Relaxed crystal structures

Ag2CeBr6 (P-31m), relaxed in r2SCAN+rVV10:
{"group": "P-31m", "cell": {"a": 6.883, "c": 6.429}, "sites": [["Ag", "2c", "1/3", "2/3", 0], ["Ce", "1a", 0, 0, 0], ["Br", "6k", 0.3284, 0, 0.2593]]}

BaGe2Br6 (P4/mmm), relaxed in r2SCAN+rVV10:
{"group": "P4/mmm", "cell": {"a": 5.425, "c": 10.88}, "sites": [["Ba", "1a", 0, 0, 0], ["Ge", "2h", 0.5, 0.5, 0.2596], ["Br", "1c", 0.5, 0.5, 0], ["Br", "1d", 0.5, 0.5, 0.5], ["Br", "4i", 0, 0.5, 0.2137]]}

RaGe2Br6 (P4/mmm), relaxed in r2SCAN+rVV10:
{"group": "P4/mmm", "cell": {"a": 5.442, "c": 10.909}, "sites": [["Ra", "1a", 0, 0, 0], ["Ge", "2h", 0.5, 0.5, 0.261], ["Br", "1c", 0.5, 0.5, 0], ["Br", "1d", 0.5, 0.5, 0.5], ["Br", "4i", 0, 0.5, 0.2193]]}

RaGe2Br6 (R32), relaxed in r2SCAN+rVV10:
{"group": "R32", "cell": {"a": 7.651, "c": 18.193}, "sites": [["Ra", "3a", 0, 0, 0], ["Ge", "6c", 0, 0, 0.2482], ["Br", "9d", 0.4304, 0, 0], ["Br", "9e", 0.5877, 0, 0.5]]}

RaGe2Br6 (R3), relaxed in r2SCAN+rVV10:
{"group": "R3", "cell": {"a": 7.471, "c": 20.205}, "sites": [["Ra", "3a", 0, 0, 0.025], ["Ge", "3a", 0, 0, 0.2424], ["Ge", "3a", 0, 0, 0.7487], ["Br", "9b", 0.4195, -0.0058, -0.0259], ["Br", "9b", 0.6051, -0.0173, 0.4782]]}

Ag2SnBr6 (P-31m), relaxed in r2SCAN+rVV10:
{"group": "P-31m", "cell": {"a": 6.757, "c": 6.293}, "sites": [["Ag", "2d", "1/3", "2/3", 0.5], ["Sn", "1a", 0, 0, 0], ["Br", "6k", 0.3248, 0, 0.237]]}

Ag2SnBr6 (Cm), relaxed in r2SCAN+rVV10:
{"group": "Cm", "cell": {"a": 6.722, "b": 11.428, "c": 7.637, "beta": 119.22}, "sites": [["Sn", "2a", 0, 0, 0], ["Ag", "4b", 0.3178, 0.3327, 0.486], ["Br", "2a", 0.7795, 0, 0.2085], ["Br", "4b", 0.2962, 0.1589, 0.2337], ["Br", "2a", 0.1756, 0, 0.7596], ["Br", "4b", 0.7115, 0.1654, 0.7787]]}

Ag2GeBr6 (C2/m), relaxed in r2SCAN+rVV10:
{"group": "C2/m", "cell": {"a": 6.836, "b": 11.876, "c": 6.479, "beta": 110.57}, "sites": [["Ag", "4g", 0, 0.3303, 0], ["Ge", "2a", 0, 0, 0], ["Br", "4i", 0.2211, 0, 0.7656], ["Br", "8j", 0.227, 0.1481, 0.2503]]}

RaGe2Br6 (Cmmm), relaxed in r2SCAN+rVV10:
{"group": "Cmmm", "cell": {"a": 10.828, "b": 10.8, "c": 5.436}, "sites": [["Ra", "2a", 0, 0, 0], ["Ge", "4f", 0.25, 0.25, 0.5], ["Br", "4e", 0.25, 0.25, 0], ["Br", "4h", 0.2059, 0, 0.5], ["Br", "4j", 0, 0.2665, 0.5]]}
